Relaxed structures from a DFT study of the reaction O-H* + SiH3Me → O-SiH2Me* + H2 (first ligand exchange) on amorphous SiO2 with 4.1 OH per nm²

They can include metastable forms, forms that only their symmetry keeps from distorting, and reference structures, such as a clean host or a free molecule. Many lattices were held, and may come from another functional. Learned potentials proposed many of the starting structures, and made any amorphous part.

A slab (1 C, 18 H, 60 O and 30 Si atoms), relaxed in r2SCAN+rVV10 with the first 34 atoms held:
109
Lattice="12.0481 0 0 -0.1842 12.0409 0 0 0 27.5" pbc="T T F"
H 6.495 8.504 6
H 1.397 2.37 6.221
H 5.891 4.253 6.189
H 11.44 11.547 6.235
O 0.269 11.591 6.618
O 0.771 2.226 6.933
O 8.161 3.645 7.092
H 10.633 4.226 7.212
Si 6.606 3.958 7.436
Si 6.571 8.685 7.449
Si 0.771 0.764 7.654
O 7.192 10.182 7.743
H 2.94 4.14 7.884
Si 9.444 3.98 8.027
O 5.941 2.668 8.148
O 7.549 7.546 8.092
O 5.076 8.57 8.086
O 2.237 0.405 8.21
O 6.488 5.182 8.481
O 9.145 0.083 8.704
O 11.695 0.874 8.784
O 9.067 5.368 8.81
O 3.884 10.753 8.875
O 9.703 2.679 8.951
Si 7.654 6.183 8.968
Si 7.948 10.878 9
Si 3.326 0.06 9.347
Si 10.2 1.178 9.301
Si 4.285 9.267 9.312
O 8.806 9.659 9.647
O 2.968 8.441 9.835
O 6.863 11.426 10.101
O 5.329 9.28 10.562
O 2.308 11.819 10.685
Si 3.028 4.285 9.321
O 3.038 5.883 9.438
O 4.473 1.162 9.66
Si 5.364 2.512 9.664
O 4.394 3.748 9.996
O 1.822 3.552 10.118
O 7.338 6.409 10.543
Si 2.854 7.011 10.545
O 6.536 2.615 10.793
O 10.347 1.093 10.903
O 1.389 6.77 11.199
Si 9.17 9.485 11.225
O 11.752 3.265 11.52
O 10.638 10.049 11.522
Si 1.321 3.288 11.639
O 4.122 7.023 11.571
O 9.054 3.202 11.701
O 9.017 7.964 11.698
Si 7.085 11.505 11.708
Si 10.458 2.383 11.885
Si 4.976 8.381 11.913
Si 7.636 2.451 11.967
Si 7.696 7.06 11.98
Si 1.988 0.263 12.139
O 7.964 0.871 12.06
O 8.12 10.345 12.112
O 1.962 1.901 12.219
O 0.297 11.809 12.374
O 6.408 7.933 12.502
O 1.74 4.566 12.575
Si 1.157 6.094 12.656
O 5.818 11.395 12.715
Si 11.38 10.612 12.839
O 4.015 9.235 12.889
O 8.057 6.024 13.16
O 11.695 6.049 13.239
O 2.711 11.561 13.259
O 10.669 1.894 13.4
H 4.075 5.206 13.39
O 0.157 9.347 13.407
O 7.187 2.838 13.48
O 1.905 7.167 13.639
O 10.326 11.287 13.9
Si 3.332 10.233 13.969
H 5.643 4.782 14.072
C 4.57 4.773 14.26
H 4.244 3.733 14.351
Si 1.083 8.405 14.351
Si 5.876 11.379 14.367
Si 10.304 0.76 14.486
H 7.971 10.573 14.576
Si 8.37 6.462 14.723
Si 7.39 1.921 14.811
O 6.179 0.857 14.911
O 8.747 1.027 14.879
Si 11.445 6.181 14.87
O 8.348 8.067 14.86
H 7.537 8.589 14.931
O 2.245 9.418 14.869
O 7.074 10.43 14.903
O 4.507 10.761 14.94
O 9.879 6.021 15.111
O 0.056 7.624 15.346
O 0.117 4.966 15.669
O 7.315 5.769 15.72
H 4.522 7.177 15.678
O 11.276 0.887 15.769
H 7.321 4.803 15.833
Si 4.178 5.74 15.8
H 1.04 5.106 15.923
O 7.33 3 16.029
H 11.476 1.771 16.089
H 2.707 5.685 16.075
H 7.319 2.674 16.932
H 4.819 5.167 17.008

A slab (1 C, 18 H, 60 O and 30 Si atoms), relaxed in r2SCAN+rVV10 with the first 34 atoms held:
109
Lattice="12.0481 0 0 -0.1842 12.0409 0 0 0 27.5" pbc="T T F"
H 6.495 8.504 6
H 1.397 2.37 6.221
H 5.891 4.253 6.189
H 11.44 11.547 6.235
O 0.269 11.591 6.618
O 0.771 2.226 6.933
O 8.161 3.645 7.092
H 10.633 4.226 7.212
Si 6.606 3.958 7.436
Si 6.571 8.685 7.449
Si 0.771 0.764 7.654
O 7.192 10.182 7.743
H 2.94 4.14 7.884
Si 9.444 3.98 8.027
O 5.941 2.668 8.148
O 7.549 7.546 8.092
O 5.076 8.57 8.086
O 2.237 0.405 8.21
O 6.488 5.182 8.481
O 9.145 0.083 8.704
O 11.695 0.874 8.784
O 9.067 5.368 8.81
O 3.884 10.753 8.875
O 9.703 2.679 8.951
Si 7.654 6.183 8.968
Si 7.948 10.878 9
Si 3.326 0.06 9.347
Si 10.2 1.178 9.301
Si 4.285 9.267 9.312
O 8.806 9.659 9.647
O 2.968 8.441 9.835
O 6.863 11.426 10.101
O 5.329 9.28 10.562
O 2.308 11.819 10.685
Si 3.021 4.285 9.325
O 3.013 5.882 9.458
O 4.471 1.164 9.66
Si 5.365 2.514 9.664
O 4.392 3.751 9.993
O 1.819 3.548 10.126
O 7.33 6.415 10.538
Si 2.851 7.017 10.562
O 6.539 2.624 10.788
O 10.359 1.097 10.902
Si 9.179 9.495 11.222
O 1.398 6.786 11.25
O 11.757 3.271 11.544
O 10.65 10.049 11.512
O 4.129 7.027 11.578
O 9.059 3.202 11.714
Si 1.326 3.286 11.651
O 9.028 7.969 11.684
Si 7.09 11.507 11.713
Si 10.462 2.38 11.896
Si 4.978 8.388 11.915
O 7.976 0.874 12.033
Si 7.636 2.45 11.968
Si 7.703 7.079 11.959
Si 1.995 0.264 12.14
O 8.126 10.345 12.108
O 1.97 1.899 12.224
O 0.306 11.805 12.369
O 6.415 7.94 12.503
O 1.759 4.56 12.59
Si 1.172 6.081 12.696
O 5.833 11.405 12.736
Si 11.394 10.605 12.83
O 4.019 9.234 12.898
O 8.072 6.043 13.138
O 11.704 6.022 13.283
O 2.716 11.562 13.259
O 10.677 1.879 13.407
O 0.176 9.333 13.385
O 7.17 2.828 13.473
H 4.934 5.207 13.562
O 1.906 7.146 13.7
O 10.352 11.269 13.901
Si 3.339 10.241 13.974
Si 1.085 8.413 14.361
Si 5.88 11.411 14.394
Si 10.295 0.737 14.483
C 4.676 4.987 14.602
H 3.609 5.197 14.728
Si 8.384 6.499 14.685
O 8.726 0.971 14.828
Si 7.407 1.945 14.837
H 4.828 3.919 14.778
O 8.399 8.097 14.844
H 7.642 8.704 14.803
O 6.184 0.883 14.939
Si 11.433 6.205 14.9
O 2.249 9.424 14.876
O 7.075 10.449 14.934
O 4.511 10.767 14.944
H 7.971 10.805 14.878
O 9.859 6.022 15.137
O 0.032 7.657 15.361
H 5.431 7.469 15.524
O 7.292 5.732 15.619
O 0.135 5.016 15.717
O 11.235 0.848 15.791
Si 5.655 6.02 15.783
H 7.495 3.894 15.947
O 7.442 2.935 16.098
H 11.296 1.699 16.234
H 0.814 5.275 16.343
H 4.796 2.505 17.09
H 4.071 2.568 17.249
H 5.318 5.712 17.19

A slab (1 C, 18 H, 60 O and 30 Si atoms), relaxed in r2SCAN+rVV10 with the first 34 atoms held:
109
Lattice="12.0481 0 0 -0.1842 12.0409 0 0 0 27.5" pbc="T T F"
H 6.495 8.504 6
H 1.397 2.37 6.221
H 5.891 4.253 6.189
H 11.44 11.547 6.235
O 0.269 11.591 6.618
O 0.771 2.226 6.933
O 8.161 3.645 7.092
H 10.633 4.226 7.212
Si 6.606 3.958 7.436
Si 6.571 8.685 7.449
Si 0.771 0.764 7.654
O 7.192 10.182 7.743
H 2.94 4.14 7.884
Si 9.444 3.98 8.027
O 5.941 2.668 8.148
O 7.549 7.546 8.092
O 5.076 8.57 8.086
O 2.237 0.405 8.21
O 6.488 5.182 8.481
O 9.145 0.083 8.704
O 11.695 0.874 8.784
O 9.067 5.368 8.81
O 3.884 10.753 8.875
O 9.703 2.679 8.951
Si 7.654 6.183 8.968
Si 7.948 10.878 9
Si 3.326 0.06 9.347
Si 10.2 1.178 9.301
Si 4.285 9.267 9.312
O 8.806 9.659 9.647
O 2.968 8.441 9.835
O 6.863 11.426 10.101
O 5.329 9.28 10.562
O 2.308 11.819 10.685
Si 3.022 4.298 9.328
O 3.022 5.894 9.451
O 4.472 1.164 9.659
Si 5.364 2.514 9.667
O 4.391 3.751 9.993
O 1.815 3.593 10.15
O 7.314 6.418 10.534
Si 2.848 7.018 10.568
O 6.529 2.606 10.809
O 10.345 1.095 10.903
Si 9.195 9.467 11.217
O 1.404 6.775 11.265
O 11.732 3.287 11.527
O 10.673 10.004 11.515
O 4.132 7.027 11.575
O 9.041 3.182 11.749
Si 1.301 3.315 11.665
O 9 7.953 11.709
Si 7.104 11.483 11.703
Si 10.458 2.375 11.9
Si 4.962 8.398 11.912
Si 7.62 2.428 11.994
Si 7.656 7.073 11.966
Si 2.003 0.28 12.142
O 7.962 0.851 12.072
O 8.169 10.349 12.107
O 1.944 1.915 12.211
O 0.323 11.792 12.379
O 6.407 7.99 12.495
O 1.701 4.575 12.641
Si 1.167 6.125 12.743
O 5.851 11.311 12.71
Si 11.412 10.587 12.83
O 3.974 9.255 12.856
O 7.941 6.025 13.153
O 11.711 6.148 13.341
O 2.76 11.619 13.266
O 10.72 1.857 13.396
O 0.21 9.334 13.393
O 7.152 2.774 13.513
H 4.174 5.407 13.578
O 1.965 7.189 13.694
O 10.335 11.257 13.877
Si 3.361 10.272 13.959
H 5.667 4.629 14.092
Si 1.159 8.449 14.377
H 7.997 10.33 14.391
Si 5.952 11.253 14.357
Si 10.346 0.729 14.487
H 3.505 2.544 14.528
C 4.721 5.044 14.45
Si 8.273 6.4 14.721
O 9.712 7.164 14.731
Si 7.398 1.85 14.845
O 7.143 10.254 14.838
O 6.262 0.715 14.915
O 8.819 1.081 14.921
Si 11.206 6.564 14.863
O 2.282 9.491 14.886
O 4.569 10.689 14.938
H 4.943 5.903 15.089
H 7.059 8.261 15.183
Si 3.739 3.751 15.357
O 7.133 7.317 15.391
O 0.158 7.735 15.428
O 8.523 5.055 15.576
O 11.35 0.789 15.748
H 7.872 4.362 15.801
O 11.258 5.285 15.845
H 2.441 4.266 15.857
H 10.367 4.933 16.015
O 7.22 2.827 16.139
H 11.484 1.629 16.194
H 6.318 2.889 16.489
H 4.504 3.289 16.562

A slab (1 C, 18 H, 60 O and 30 Si atoms), relaxed in r2SCAN+rVV10 with the first 34 atoms held:
109
Lattice="12.0481 0 0 -0.1842 12.0409 0 0 0 27.5" pbc="T T F"
H 6.495 8.504 6
H 1.397 2.37 6.221
H 5.891 4.253 6.189
H 11.44 11.547 6.235
O 0.269 11.591 6.618
O 0.771 2.226 6.933
O 8.161 3.645 7.092
H 10.633 4.226 7.212
Si 6.606 3.958 7.436
Si 6.571 8.685 7.449
Si 0.771 0.764 7.654
O 7.192 10.182 7.743
H 2.94 4.14 7.884
Si 9.444 3.98 8.027
O 5.941 2.668 8.148
O 7.549 7.546 8.092
O 5.076 8.57 8.086
O 2.237 0.405 8.21
O 6.488 5.182 8.481
O 9.145 0.083 8.704
O 11.695 0.874 8.784
O 9.067 5.368 8.81
O 3.884 10.753 8.875
O 9.703 2.679 8.951
Si 7.654 6.183 8.968
Si 7.948 10.878 9
Si 3.326 0.06 9.347
Si 10.2 1.178 9.301
Si 4.285 9.267 9.312
O 8.806 9.659 9.647
O 2.968 8.441 9.835
O 6.863 11.426 10.101
O 5.329 9.28 10.562
O 2.308 11.819 10.685
Si 3.011 4.293 9.329
O 3.006 5.889 9.461
O 4.473 1.164 9.661
Si 5.366 2.516 9.669
O 4.382 3.748 9.99
O 1.803 3.586 10.151
O 7.318 6.42 10.536
Si 2.848 7.02 10.572
O 6.531 2.628 10.807
O 10.348 1.09 10.903
Si 9.2 9.474 11.215
O 1.402 6.792 11.277
O 10.689 9.993 11.491
O 11.732 3.266 11.564
O 4.132 7.027 11.58
Si 1.3 3.308 11.67
O 9.001 7.96 11.714
Si 7.108 11.49 11.706
O 9.047 3.178 11.78
Si 10.453 2.351 11.925
Si 4.959 8.402 11.911
O 7.96 0.863 12.041
Si 7.609 2.438 12.009
Si 7.654 7.084 11.964
Si 2.017 0.283 12.144
O 8.184 10.363 12.105
O 1.962 1.918 12.223
O 0.338 11.79 12.372
O 6.405 7.998 12.492
O 1.698 4.576 12.636
Si 1.175 6.123 12.743
O 5.865 11.317 12.725
O 3.964 9.256 12.848
Si 11.435 10.573 12.802
O 7.935 6.046 13.165
O 11.712 6.147 13.348
O 0.244 9.313 13.344
O 2.774 11.627 13.269
O 10.72 1.81 13.415
O 7.123 2.771 13.517
O 1.97 7.173 13.713
O 10.371 11.214 13.868
H 4.29 5.446 14
Si 3.374 10.279 13.958
Si 1.179 8.459 14.364
Si 5.954 11.281 14.379
Si 10.29 0.673 14.482
H 8.024 10.426 14.517
H 4.464 3.795 14.63
Si 8.24 6.458 14.722
O 9.7 7.191 14.741
O 8.736 0.947 14.814
Si 11.196 6.62 14.837
O 6.213 0.741 14.938
Si 7.373 1.861 14.867
C 4.431 4.852 14.907
O 2.288 9.5 14.885
O 7.137 10.273 14.868
O 4.578 10.673 14.94
H 7.021 8.326 15.146
H 5.398 5.121 15.341
O 7.104 7.384 15.369
O 0.151 7.772 15.417
H 1.754 4.795 15.601
O 8.364 5.104 15.62
O 11.203 0.765 15.813
H 9.272 4.943 15.934
O 11.119 5.341 15.85
H 11.952 4.893 16.046
H 7.554 3.707 16.057
O 7.31 2.766 16.179
Si 3.092 5.182 16.155
H 3.006 6.613 16.536
H 10.864 1.254 16.566
H 3.276 4.37 17.383

A slab (1 C, 18 H, 60 O and 30 Si atoms), relaxed in r2SCAN+rVV10 with the first 34 atoms held:
109
Lattice="12.0481 0 0 -0.1842 12.0409 0 0 0 27.5" pbc="T T F"
H 6.495 8.504 6
H 1.397 2.37 6.221
H 5.891 4.253 6.189
H 11.44 11.547 6.235
O 0.269 11.591 6.618
O 0.771 2.226 6.933
O 8.161 3.645 7.092
H 10.633 4.226 7.212
Si 6.606 3.958 7.436
Si 6.571 8.685 7.449
Si 0.771 0.764 7.654
O 7.192 10.182 7.743
H 2.94 4.14 7.884
Si 9.444 3.98 8.027
O 5.941 2.668 8.148
O 7.549 7.546 8.092
O 5.076 8.57 8.086
O 2.237 0.405 8.21
O 6.488 5.182 8.481
O 9.145 0.083 8.704
O 11.695 0.874 8.784
O 9.067 5.368 8.81
O 3.884 10.753 8.875
O 9.703 2.679 8.951
Si 7.654 6.183 8.968
Si 7.948 10.878 9
Si 3.326 0.06 9.347
Si 10.2 1.178 9.301
Si 4.285 9.267 9.312
O 8.806 9.659 9.647
O 2.968 8.441 9.835
O 6.863 11.426 10.101
O 5.329 9.28 10.562
O 2.308 11.819 10.685
Si 3.013 4.294 9.331
O 3.006 5.891 9.464
O 4.472 1.164 9.661
Si 5.367 2.515 9.671
O 4.383 3.746 9.993
O 1.802 3.593 10.154
O 7.318 6.419 10.535
Si 2.85 7.022 10.576
O 6.531 2.621 10.812
O 10.355 1.094 10.902
Si 9.203 9.47 11.212
O 1.407 6.793 11.287
O 10.694 9.989 11.482
O 11.731 3.279 11.566
O 4.135 7.029 11.58
Si 1.299 3.313 11.671
O 9.005 7.955 11.711
Si 7.114 11.487 11.705
O 9.046 3.178 11.779
Si 10.455 2.356 11.923
Si 4.963 8.403 11.911
O 7.972 0.858 12.04
Si 7.613 2.431 12.012
Si 7.656 7.083 11.963
Si 2.015 0.285 12.142
O 8.186 10.357 12.102
O 1.96 1.92 12.216
O 0.339 11.788 12.377
O 6.41 8 12.491
O 1.706 4.578 12.644
O 5.872 11.317 12.727
Si 1.184 6.127 12.756
O 3.968 9.263 12.846
Si 11.435 10.567 12.797
O 7.936 6.043 13.163
O 0.25 9.311 13.336
O 2.779 11.639 13.27
O 10.726 1.81 13.41
O 11.722 6.143 13.366
O 7.133 2.757 13.523
O 1.977 7.176 13.726
O 10.357 11.199 13.853
Si 3.38 10.286 13.955
H 3.858 3.388 14.107
Si 1.185 8.467 14.363
Si 5.971 11.268 14.38
Si 10.316 0.662 14.474
H 8.034 10.392 14.51
Si 8.243 6.456 14.719
O 9.7 7.196 14.732
O 8.774 0.965 14.837
Si 11.197 6.636 14.847
H 3.789 1.8 14.891
Si 7.398 1.855 14.878
H 0.909 2.82 14.891
O 2.29 9.514 14.881
O 7.145 10.244 14.857
O 4.584 10.682 14.938
O 6.256 0.717 14.955
C 3.698 2.876 15.059
H 7.029 8.324 15.145
O 7.108 7.382 15.366
O 0.153 7.79 15.421
O 8.377 5.099 15.612
O 11.276 0.686 15.773
H 4.489 3.172 15.753
Si 2.026 3.272 15.759
H 1.836 4.748 15.938
O 11.125 5.378 15.885
H 9.275 4.96 15.959
H 7.551 3.711 16.056
O 7.293 2.773 16.179
H 11.968 5 16.164
H 11.285 1.461 16.337
H 1.813 2.666 17.1

A slab (1 C, 18 H, 60 O and 30 Si atoms), relaxed in r2SCAN+rVV10 with the first 34 atoms held:
109
Lattice="12.0481 0 0 -0.1842 12.0409 0 0 0 27.5" pbc="T T F"
H 6.495 8.504 6
H 1.397 2.37 6.221
H 5.891 4.253 6.189
H 11.44 11.547 6.236
O 0.269 11.59 6.618
O 0.771 2.226 6.933
O 8.161 3.645 7.092
H 10.634 4.226 7.212
Si 6.606 3.958 7.436
Si 6.571 8.685 7.449
Si 0.771 0.764 7.654
O 7.192 10.182 7.744
H 2.94 4.14 7.884
Si 9.444 3.98 8.027
O 5.941 2.668 8.148
O 7.549 7.546 8.092
O 5.076 8.57 8.086
O 2.237 0.405 8.21
O 6.488 5.182 8.481
O 9.145 0.083 8.704
O 11.695 0.874 8.784
O 9.067 5.368 8.81
O 3.884 10.753 8.875
O 9.703 2.679 8.951
Si 7.654 6.183 8.968
Si 7.948 10.878 9
Si 3.326 0.06 9.346
Si 10.2 1.178 9.301
Si 4.285 9.267 9.312
O 8.806 9.659 9.647
O 2.968 8.441 9.835
O 6.863 11.426 10.101
O 5.329 9.28 10.562
O 2.308 11.819 10.685
Si 3.016 4.294 9.327
O 3.012 5.891 9.455
O 4.472 1.164 9.661
Si 5.366 2.516 9.671
O 4.385 3.749 9.992
O 1.806 3.589 10.146
O 7.322 6.417 10.537
Si 2.85 7.019 10.568
O 6.529 2.623 10.811
O 10.355 1.097 10.903
Si 9.196 9.474 11.216
O 1.404 6.787 11.27
O 11.731 3.286 11.548
O 10.681 10.002 11.501
O 4.133 7.024 11.576
Si 1.3 3.311 11.662
O 9.003 7.96 11.715
Si 7.107 11.491 11.705
O 9.044 3.184 11.77
Si 10.455 2.369 11.912
Si 4.961 8.399 11.91
O 7.971 0.861 12.036
Si 7.614 2.434 12.008
Si 7.658 7.081 11.967
Si 2.013 0.282 12.143
O 8.175 10.358 12.106
O 1.951 1.916 12.211
O 0.337 11.785 12.38
O 6.406 7.993 12.492
O 1.707 4.576 12.631
Si 1.183 6.124 12.739
O 5.862 11.327 12.724
O 3.967 9.255 12.848
Si 11.425 10.577 12.815
O 7.944 6.048 13.172
O 11.722 6.138 13.347
O 2.773 11.626 13.266
O 10.729 1.837 13.403
O 0.223 9.313 13.366
O 7.139 2.76 13.521
H 4.244 5.267 13.733
O 1.974 7.182 13.701
O 10.364 11.226 13.884
Si 3.375 10.279 13.955
Si 1.177 8.455 14.364
Si 5.957 11.279 14.377
Si 10.315 0.708 14.474
H 8.02 10.417 14.47
Si 8.251 6.456 14.73
O 8.759 0.947 14.824
H 5.438 4.473 14.764
C 4.502 5.04 14.77
Si 11.211 6.597 14.842
O 9.718 7.177 14.754
O 6.233 0.731 14.948
Si 7.391 1.854 14.877
H 2.935 2.743 14.916
O 2.285 9.503 14.881
O 7.145 10.267 14.851
O 4.58 10.673 14.938
H 7.052 8.342 15.137
H 4.682 5.982 15.294
O 7.128 7.402 15.372
O 0.166 7.752 15.425
Si 3.175 4.034 15.605
H 1.872 4.775 15.607
O 8.365 5.102 15.629
O 11.284 0.957 15.747
O 11.129 5.31 15.839
H 9.275 4.923 15.926
H 11.926 4.786 15.985
H 7.559 3.704 16.071
O 7.29 2.768 16.179
H 11.199 0.395 16.519
H 3.504 3.766 17.025

A slab (1 C, 16 H, 60 O and 30 Si atoms), relaxed in r2SCAN+rVV10 with the first 34 atoms held:
107
Lattice="12.0481 0 0 -0.1842 12.0409 0 0 0 27.5" pbc="T T F"
H 6.495 8.504 6
H 1.397 2.37 6.221
H 5.891 4.253 6.189
H 11.44 11.547 6.235
O 0.269 11.591 6.618
O 0.771 2.226 6.933
O 8.161 3.645 7.092
H 10.633 4.226 7.212
Si 6.606 3.958 7.436
Si 6.571 8.685 7.449
Si 0.771 0.764 7.654
O 7.192 10.182 7.743
H 2.94 4.14 7.884
Si 9.444 3.98 8.027
O 5.941 2.668 8.148
O 7.549 7.546 8.092
O 5.076 8.57 8.086
O 2.237 0.405 8.21
O 6.488 5.182 8.481
O 9.145 0.083 8.704
O 11.695 0.874 8.784
O 9.067 5.368 8.81
O 3.884 10.753 8.875
O 9.703 2.679 8.951
Si 7.654 6.183 8.968
Si 7.948 10.878 9
Si 3.326 0.06 9.347
Si 10.2 1.178 9.301
Si 4.285 9.267 9.312
O 8.806 9.659 9.647
O 2.968 8.441 9.835
O 6.863 11.426 10.101
O 5.329 9.28 10.562
O 2.308 11.819 10.685
Si 3.018 4.294 9.33
O 3.008 5.891 9.458
O 4.47 1.166 9.661
Si 5.368 2.516 9.671
O 4.39 3.752 9.989
O 1.815 3.586 10.159
O 7.324 6.417 10.537
Si 2.853 7.019 10.572
O 6.53 2.62 10.813
O 10.357 1.095 10.902
Si 9.198 9.474 11.215
O 1.409 6.784 11.281
O 10.685 10 11.498
O 11.734 3.281 11.551
O 4.137 7.026 11.576
Si 1.303 3.31 11.673
O 9.009 7.958 11.711
Si 7.11 11.491 11.706
O 9.045 3.186 11.762
Si 10.453 2.368 11.908
Si 4.965 8.398 11.91
O 7.974 0.861 12.036
Si 7.615 2.434 12.009
Si 7.661 7.083 11.966
Si 2.013 0.279 12.142
O 8.179 10.359 12.104
O 1.95 1.914 12.231
O 0.338 11.784 12.387
O 6.412 7.999 12.487
O 1.7 4.57 12.652
Si 1.184 6.12 12.749
O 5.866 11.33 12.728
O 3.971 9.253 12.85
Si 11.426 10.571 12.815
O 7.947 6.054 13.173
O 2.774 11.623 13.265
O 10.719 1.835 13.401
O 11.72 6.132 13.355
O 0.229 9.311 13.364
O 7.151 2.764 13.523
O 1.971 7.175 13.717
O 10.365 11.222 13.881
Si 3.378 10.274 13.956
Si 1.175 8.453 14.371
Si 5.959 11.289 14.381
Si 10.313 0.696 14.473
H 8.035 10.461 14.559
Si 8.24 6.478 14.731
O 8.762 0.941 14.827
Si 11.196 6.604 14.842
O 9.709 7.201 14.753
O 6.236 0.742 14.95
Si 7.4 1.861 14.881
O 2.284 9.504 14.883
O 7.138 10.276 14.866
O 4.577 10.684 14.938
H 7.047 8.369 15.133
O 7.112 7.426 15.356
O 0.156 7.754 15.427
H 2.373 0.738 15.507
O 8.347 5.131 15.64
H 0.517 3.036 15.698
O 11.248 0.866 15.766
H 11.758 4.612 15.814
O 11.1 5.321 15.843
H 9.258 4.967 15.945
H 7.554 3.719 16.064
O 7.329 2.773 16.185
C 1.977 0.877 16.516
Si 0.362 1.769 16.487
H 1.69 11.934 16.982
H 2.719 1.445 17.085
H 11.936 2.131 17.84

A slab (1 C, 16 H, 60 O and 30 Si atoms), relaxed in r2SCAN+rVV10 with the first 34 atoms held:
107
Lattice="12.0481 0 0 -0.1842 12.0409 0 0 0 27.5" pbc="T T F"
H 6.495 8.504 6
H 1.397 2.37 6.221
H 5.891 4.253 6.189
H 11.44 11.547 6.235
O 0.269 11.591 6.618
O 0.771 2.226 6.933
O 8.161 3.645 7.092
H 10.633 4.226 7.212
Si 6.606 3.958 7.436
Si 6.571 8.685 7.449
Si 0.771 0.764 7.654
O 7.192 10.182 7.743
H 2.94 4.14 7.884
Si 9.444 3.98 8.027
O 5.941 2.668 8.148
O 7.549 7.546 8.092
O 5.076 8.57 8.086
O 2.237 0.405 8.21
O 6.488 5.182 8.481
O 9.145 0.083 8.704
O 11.695 0.874 8.784
O 9.067 5.368 8.81
O 3.884 10.753 8.875
O 9.703 2.679 8.951
Si 7.654 6.183 8.968
Si 7.948 10.878 9
Si 3.326 0.06 9.347
Si 10.2 1.178 9.301
Si 4.285 9.267 9.312
O 8.806 9.659 9.647
O 2.968 8.441 9.835
O 6.863 11.426 10.101
O 5.329 9.28 10.562
O 2.308 11.819 10.685
Si 3.019 4.294 9.33
O 3.008 5.891 9.458
O 4.47 1.166 9.662
Si 5.368 2.515 9.671
O 4.39 3.752 9.989
O 1.816 3.586 10.159
O 7.323 6.417 10.537
Si 2.853 7.019 10.572
O 6.53 2.62 10.812
O 10.357 1.095 10.902
Si 9.198 9.473 11.215
O 1.41 6.784 11.282
O 10.685 9.999 11.497
O 11.735 3.281 11.551
O 4.137 7.026 11.577
Si 1.303 3.311 11.673
O 9.008 7.958 11.71
Si 7.111 11.491 11.706
O 9.046 3.185 11.764
Si 10.454 2.367 11.909
Si 4.965 8.399 11.91
O 7.976 0.861 12.035
Si 7.616 2.434 12.009
Si 7.661 7.083 11.966
Si 2.013 0.28 12.141
O 8.179 10.358 12.104
O 1.95 1.914 12.231
O 0.338 11.784 12.386
O 6.413 7.999 12.487
O 1.7 4.57 12.652
O 5.866 11.331 12.728
Si 1.185 6.121 12.751
Si 11.427 10.571 12.813
O 3.972 9.254 12.85
O 7.946 6.054 13.173
O 2.775 11.624 13.265
O 10.723 1.833 13.401
O 11.721 6.132 13.358
O 0.231 9.31 13.36
O 7.15 2.762 13.523
O 1.972 7.175 13.719
O 10.366 11.22 13.879
Si 3.379 10.275 13.956
Si 1.176 8.454 14.37
Si 5.959 11.289 14.382
Si 10.315 0.695 14.473
H 8.034 10.454 14.553
Si 8.239 6.48 14.731
O 8.764 0.941 14.826
Si 11.195 6.608 14.844
O 9.708 7.202 14.751
Si 7.402 1.86 14.881
O 2.284 9.505 14.883
O 7.138 10.273 14.864
O 4.577 10.686 14.938
O 6.238 0.741 14.953
H 7.044 8.371 15.129
O 7.111 7.428 15.354
O 0.155 7.758 15.426
H 2.368 0.753 15.477
O 8.345 5.135 15.642
H 0.506 3.038 15.734
O 11.248 0.859 15.767
H 11.762 4.627 15.837
O 11.097 5.328 15.85
H 9.256 4.971 15.947
H 7.556 3.72 16.062
O 7.332 2.773 16.184
C 1.983 0.871 16.493
Si 0.363 1.755 16.497
H 1.703 11.918 16.941
H 2.729 1.429 17.066
H 11.945 2.084 17.861

A slab (1 C, 16 H, 60 O and 30 Si atoms), relaxed in r2SCAN+rVV10 with the first 34 atoms held:
107
Lattice="12.0481 0 0 -0.1842 12.0409 0 0 0 27.5" pbc="T T F"
H 6.495 8.504 6
H 1.397 2.37 6.221
H 5.891 4.253 6.189
H 11.44 11.547 6.235
O 0.269 11.591 6.618
O 0.771 2.226 6.933
O 8.161 3.645 7.092
H 10.633 4.226 7.212
Si 6.606 3.958 7.436
Si 6.571 8.685 7.449
Si 0.771 0.764 7.654
O 7.192 10.182 7.743
H 2.94 4.14 7.884
Si 9.444 3.98 8.027
O 5.941 2.668 8.148
O 7.549 7.546 8.092
O 5.076 8.57 8.086
O 2.237 0.405 8.21
O 6.488 5.182 8.481
O 9.145 0.083 8.704
O 11.695 0.874 8.784
O 9.067 5.368 8.81
O 3.884 10.753 8.875
O 9.703 2.679 8.951
Si 7.654 6.183 8.968
Si 7.948 10.878 9
Si 3.326 0.06 9.347
Si 10.2 1.178 9.301
Si 4.285 9.267 9.312
O 8.806 9.659 9.647
O 2.968 8.441 9.835
O 6.863 11.426 10.101
O 5.329 9.28 10.562
O 2.308 11.819 10.685
Si 3.017 4.297 9.329
O 3.012 5.893 9.457
O 4.471 1.165 9.66
Si 5.366 2.515 9.671
O 4.385 3.75 9.99
O 1.807 3.597 10.153
O 7.323 6.419 10.537
Si 2.852 7.02 10.572
O 6.524 2.618 10.817
O 10.356 1.096 10.901
Si 9.199 9.474 11.215
O 1.408 6.787 11.281
O 11.731 3.287 11.55
O 10.685 10.001 11.5
O 4.135 7.028 11.579
Si 1.3 3.315 11.668
O 9.007 7.959 11.712
Si 7.111 11.491 11.706
O 9.039 3.189 11.752
Si 10.448 2.373 11.902
Si 4.964 8.4 11.91
O 7.973 0.861 12.04
Si 7.614 2.435 12.011
Si 7.66 7.084 11.966
Si 2.013 0.285 12.141
O 8.18 10.36 12.104
O 1.952 1.918 12.21
O 0.338 11.787 12.392
O 6.411 7.999 12.489
O 1.702 4.573 12.648
Si 1.187 6.122 12.75
O 5.866 11.327 12.726
O 3.968 9.258 12.846
Si 11.424 10.576 12.817
O 7.946 6.052 13.171
O 2.772 11.633 13.271
O 10.704 1.839 13.394
O 11.727 6.133 13.364
O 0.223 9.313 13.371
O 7.159 2.764 13.529
O 1.975 7.18 13.715
O 10.359 11.226 13.879
Si 3.379 10.282 13.952
Si 1.178 8.458 14.37
Si 5.962 11.286 14.379
Si 10.315 0.704 14.474
H 8.036 10.448 14.546
Si 8.244 6.469 14.729
O 9.715 7.187 14.75
O 6.243 0.737 14.948
O 8.771 0.95 14.853
Si 7.403 1.861 14.888
Si 11.205 6.605 14.85
O 2.285 9.511 14.881
O 7.141 10.27 14.861
O 4.58 10.684 14.937
H 1.174 2.336 14.965
H 7.05 8.36 15.132
O 7.121 7.419 15.36
O 0.167 7.754 15.433
O 8.348 5.12 15.633
O 11.277 0.885 15.749
O 11.098 5.331 15.862
H 9.252 4.951 15.953
H 7.537 3.717 16.071
H 11.848 4.77 16.084
Si 0.561 1.747 16.185
O 7.305 2.773 16.191
H 1.885 11.866 16.467
H 0.115 2.882 17.045
C 1.754 0.667 17.089
H 2.65 1.233 17.362
H 1.312 0.265 18.004
